Relaxed crystal structures

ScNi2Sb2 (P4/nmm), relaxed in r2SCAN:
{"group": "P4/nmm", "origin": 2, "cell": {"a": 4.241, "c": 10.407}, "sites": [["Sc", "2c", 0.25, 0.25, 0.1971], ["Ni", "2a", 0.75, 0.25, 0], ["Ni", "2c", 0.25, 0.25, 0.6338], ["Sb", "2b", 0.75, 0.25, 0.5], ["Sb", "2c", 0.25, 0.25, 0.8675]]}

ScNi2As2 (P4/nmm), relaxed in r2SCAN:
{"group": "P4/nmm", "origin": 2, "cell": {"a": 3.888, "c": 9.915}, "sites": [["Sc", "2c", 0.25, 0.25, 0.2266], ["Ni", "2a", 0.75, 0.25, 0], ["Ni", "2c", 0.25, 0.25, 0.6358], ["As", "2b", 0.75, 0.25, 0.5], ["As", "2c", 0.25, 0.25, 0.8641]]}

YNi2As2 (P4/nmm), relaxed in r2SCAN:
{"group": "P4/nmm", "origin": 2, "cell": {"a": 4.131, "c": 9.298}, "sites": [["Y", "2c", 0.25, 0.25, 0.2473], ["Ni", "2a", 0.75, 0.25, 0], ["Ni", "2c", 0.25, 0.25, 0.6204], ["As", "2b", 0.75, 0.25, 0.5], ["As", "2c", 0.25, 0.25, 0.8699]]}
